Relaxed crystal structures

HgO (P3121), relaxed in r2SCAN:
{"group": "P3_121", "cell": {"a": 3.631, "c": 8.821}, "sites": [["Hg", "3a", 0.7697, 0, "1/3"], ["O", "3b", 0.4461, 0, "5/6"]]}

HgSi2O4 (Imma), relaxed in r2SCAN:
{"group": "Imma", "cell": {"a": 9.952, "b": 5.272, "c": 8.672}, "sites": [["Hg", "4e", 0, 0.25, 0.8943], ["Si", "8i", 0.1562, 0.25, 0.4001], ["O", "4e", 0, 0.25, 0.3496], ["O", "8f", 0.3114, 0, 0], ["O", "4c", 0.25, 0.25, 0.25]]}

HgSi2O4 (R-3m), relaxed in r2SCAN:
{"group": "R-3m", "cell": {"a": 5.27, "c": 31.627}, "sites": [["Hg", "6c", 0, 0, 0.1518], ["Si", "6c", 0, 0, 0.2824], ["Si", "6c", 0, 0, 0.3843], ["O", "6c", 0, 0, 0.3333], ["O", "18h", 0.5, 0.5, 0.0678]]}

HgSi2O4 (Imma), relaxed in PBE:
{"group": "Imma", "cell": {"a": 10.096, "b": 5.325, "c": 8.726}, "sites": [["Hg", "4e", 0, 0.25, 0.8959], ["Si", "8i", 0.1551, 0.25, 0.3995], ["O", "4e", 0, 0.25, 0.3469], ["O", "8f", 0.3134, 0, 0], ["O", "4c", 0.25, 0.25, 0.25]]}
